Relaxed crystal structures

GaAlAs2 (I-42d), relaxed in HSE06+D3:
{"group": "I-42d", "cell": {"a": 5.612, "c": 11.225}, "sites": [["Al", "4a", 0, 0, 0], ["Ga", "4b", 0, 0, 0.5], ["As", "8d", 0.2495, 0.25, 0.125]]}

YAlAs2 (I-42d), relaxed in HSE06+D3:
{"group": "I-42d", "cell": {"a": 6.823, "c": 7.671}, "sites": [["Al", "4a", 0, 0, 0], ["Y", "4b", 0, 0, 0.5], ["As", "8d", 0.2017, 0.25, 0.125]]}

GaAlAs2 (R3m), relaxed in HSE06+D3:
{"group": "R3m", "cell": {"a": 3.968, "c": 38.882}, "sites": [["Al", "3a", 0, 0, 0], ["Al", "3a", 0, 0, 0.25], ["Ga", "3a", 0, 0, 0.5], ["Ga", "3a", 0, 0, 0.7501], ["As", "3a", 0, 0, 0.0625], ["As", "3a", 0, 0, 0.3125], ["As", "3a", 0, 0, 0.5626], ["As", "3a", 0, 0, 0.8125]]}
